Relaxed surfaces of Sb3Ti4GaGe3Te (P-4m2)

Miller indices refer to the conventional cell with roughly a = 3.7 Å, c = 34.6 Å. A slab's termination, or an adsorbate's site, needn't be the most stable one. Unless it was free, the lattice is the bulk crystal's, which may come from another functional.

A (001) slab (2 Ga, 6 Ge, 6 Sb, 2 Te and 8 Ti atoms), relaxed in RPBE:
24
Lattice="3.6872 0 0 0 3.6872 0 0 0 46.3231" pbc="T T F"
Te 1.844 0 7.165
Ti 0 1.844 8.431
Ge 0 0 10.514
Ge 1.844 1.844 10.517
Ti 1.844 0 12.569
Sb 0 1.844 13.765
Sb 1.844 0 15.734
Ti 0 1.844 16.809
Ga 0 0 18.933
Ge 1.844 1.844 18.937
Ti 1.844 0 21.064
Sb 0 1.844 22.157
Sb 1.844 0 24.166
Ti 0 1.844 25.259
Ga 0 0 27.39
Ge 1.844 1.844 27.386
Ti 1.844 0 29.514
Sb 0 1.844 30.59
Sb 1.844 0 32.558
Ti 0 1.844 33.754
Ge 0 0 35.809
Ge 1.844 1.844 35.806
Ti 1.844 0 37.892
Te 0 1.844 39.158

A (001) slab with Cl added as an adsorbate (1 Cl, 8 Ga, 24 Ge, 24 Sb, 8 Te and 32 Ti atoms), relaxed in RPBE with the first 48 atoms held:
97
Lattice="7.3744 0 0 0 7.3744 0 0 0 46.3231" pbc="T T F"
Te 1.844 0 5.915
Te 5.531 0 5.915
Te 1.844 3.687 5.915
Te 5.531 3.687 5.915
Ti 0 1.844 7.181
Ti 3.687 1.844 7.181
Ti 0 5.531 7.181
Ti 3.687 5.531 7.181
Ge 0 0 9.264
Ge 3.687 0 9.264
Ge 1.844 1.844 9.267
Ge 5.531 1.844 9.267
Ge 0 3.687 9.264
Ge 3.687 3.687 9.264
Ge 1.844 5.531 9.267
Ge 5.531 5.531 9.267
Ti 1.844 0 11.319
Ti 5.531 0 11.319
Ti 1.844 3.687 11.319
Ti 5.531 3.687 11.319
Sb 0 1.844 12.515
Sb 3.687 1.844 12.515
Sb 0 5.531 12.515
Sb 3.687 5.531 12.515
Sb 1.844 0 14.484
Sb 5.531 0 14.484
Sb 1.844 3.687 14.484
Sb 5.531 3.687 14.484
Ti 0 1.844 15.559
Ti 3.687 1.844 15.559
Ti 0 5.531 15.559
Ti 3.687 5.531 15.559
Ga 0 0 17.683
Ga 3.687 0 17.683
Ge 1.844 1.844 17.687
Ge 5.531 1.844 17.687
Ga 0 3.687 17.683
Ga 3.687 3.687 17.683
Ge 1.844 5.531 17.687
Ge 5.531 5.531 17.687
Ti 1.844 0 19.814
Ti 5.531 0 19.814
Ti 1.844 3.687 19.814
Ti 5.531 3.687 19.814
Sb 0 1.844 20.907
Sb 3.687 1.844 20.907
Sb 0 5.531 20.907
Sb 3.687 5.531 20.907
Sb 1.844 0 22.913
Sb 5.531 0 22.912
Sb 1.844 3.687 22.912
Sb 5.531 3.687 22.912
Ti 0 1.844 24.01
Ti 3.687 1.844 24.01
Ti 0 5.531 24.01
Ti 3.687 5.531 24.01
Ga 0 0 26.14
Ga 3.687 0 26.14
Ge 1.844 1.843 26.135
Ge 5.531 1.844 26.135
Ga 0 3.687 26.14
Ga 3.687 3.687 26.14
Ge 1.844 5.531 26.135
Ge 5.531 5.531 26.135
Ti 1.844 0 28.268
Ti 5.531 0 28.266
Ti 1.844 3.687 28.266
Ti 5.531 3.687 28.263
Sb 3.689 1.845 29.339
Sb 7.373 1.845 29.339
Sb 3.689 5.529 29.339
Sb 7.373 5.529 29.339
Sb 1.844 0 31.305
Sb 5.531 0 31.309
Sb 1.844 3.687 31.31
Sb 5.531 3.687 31.319
Ti 0.01 1.833 32.517
Ti 3.677 1.833 32.517
Ti 0.01 5.541 32.517
Ti 3.677 5.541 32.517
Ge 5.531 1.836 34.54
Ge 0.008 3.687 34.543
Ge 3.679 3.687 34.543
Ge 5.531 5.539 34.54
Ge 0.005 0 34.602
Ge 3.682 0 34.602
Ge 1.844 1.838 34.6
Ge 1.844 5.536 34.6
Ti 5.531 3.687 36.575
Ti 5.531 0 36.674
Ti 1.844 3.687 36.673
Ti 1.844 0 36.829
Te 3.75 1.906 37.876
Te 7.312 1.906 37.876
Te 3.75 5.468 37.876
Te 7.312 5.468 37.876
Cl 1.844 0 39.506

A (001) slab with Cl added as an adsorbate (1 Cl, 8 Ga, 24 Ge, 24 Sb, 8 Te and 32 Ti atoms), relaxed in RPBE with the first 48 atoms held:
97
Lattice="7.3744 0 0 0 7.3744 0 0 0 46.3231" pbc="T T F"
Te 1.844 0 5.915
Te 5.531 0 5.915
Te 1.844 3.687 5.915
Te 5.531 3.687 5.915
Ti 0 1.844 7.181
Ti 3.687 1.844 7.181
Ti 0 5.531 7.181
Ti 3.687 5.531 7.181
Ge 0 0 9.264
Ge 3.687 0 9.264
Ge 1.844 1.844 9.267
Ge 5.531 1.844 9.267
Ge 0 3.687 9.264
Ge 3.687 3.687 9.264
Ge 1.844 5.531 9.267
Ge 5.531 5.531 9.267
Ti 1.844 0 11.319
Ti 5.531 0 11.319
Ti 1.844 3.687 11.319
Ti 5.531 3.687 11.319
Sb 0 1.844 12.515
Sb 3.687 1.844 12.515
Sb 0 5.531 12.515
Sb 3.687 5.531 12.515
Sb 1.844 0 14.484
Sb 5.531 0 14.484
Sb 1.844 3.687 14.484
Sb 5.531 3.687 14.484
Ti 0 1.844 15.559
Ti 3.687 1.844 15.559
Ti 0 5.531 15.559
Ti 3.687 5.531 15.559
Ga 0 0 17.683
Ga 3.687 0 17.683
Ge 1.844 1.844 17.687
Ge 5.531 1.844 17.687
Ga 0 3.687 17.683
Ga 3.687 3.687 17.683
Ge 1.844 5.531 17.687
Ge 5.531 5.531 17.687
Ti 1.844 0 19.814
Ti 5.531 0 19.814
Ti 1.844 3.687 19.814
Ti 5.531 3.687 19.814
Sb 0 1.844 20.907
Sb 3.687 1.844 20.907
Sb 0 5.531 20.907
Sb 3.687 5.531 20.907
Sb 1.844 0 22.913
Sb 5.531 0 22.913
Sb 1.844 3.687 22.913
Sb 5.531 3.687 22.913
Ti 0 1.844 24.01
Ti 3.687 1.844 24.012
Ti 0 5.531 24.011
Ti 3.687 5.531 24.011
Ga 3.687 0.001 26.142
Ge 1.842 1.844 26.135
Ge 5.533 1.844 26.135
Ga 0 3.688 26.142
Ga 3.687 3.686 26.142
Ge 1.844 5.531 26.135
Ge 5.53 5.531 26.135
Ga 0 7.373 26.142
Ti 1.842 0.002 28.265
Ti 5.533 0.002 28.265
Ti 1.842 3.686 28.265
Ti 5.533 3.686 28.265
Sb 3.687 1.844 29.336
Sb 0 5.531 29.337
Sb 3.687 5.531 29.339
Sb 0 1.844 29.351
Sb 1.843 0 31.311
Sb 5.531 0 31.311
Sb 1.843 3.687 31.311
Sb 5.531 3.687 31.311
Ti 0 1.844 32.513
Ti 3.687 1.844 32.499
Ti 0 5.531 32.499
Ti 3.687 5.531 32.501
Ge 3.687 0.001 34.555
Ge 1.847 1.844 34.553
Ge 5.527 1.844 34.553
Ge 0 3.691 34.555
Ge 3.687 3.686 34.555
Ge 1.843 5.531 34.553
Ge 5.532 5.531 34.553
Ge 0 7.371 34.555
Ti 1.882 3.726 36.629
Ti 5.492 3.726 36.629
Ti 1.882 7.336 36.629
Ti 5.492 7.336 36.629
Te 0 1.844 37.654
Te 3.687 1.844 37.939
Te 0 5.531 37.94
Te 3.687 5.531 37.919
Cl 0 1.844 40.158
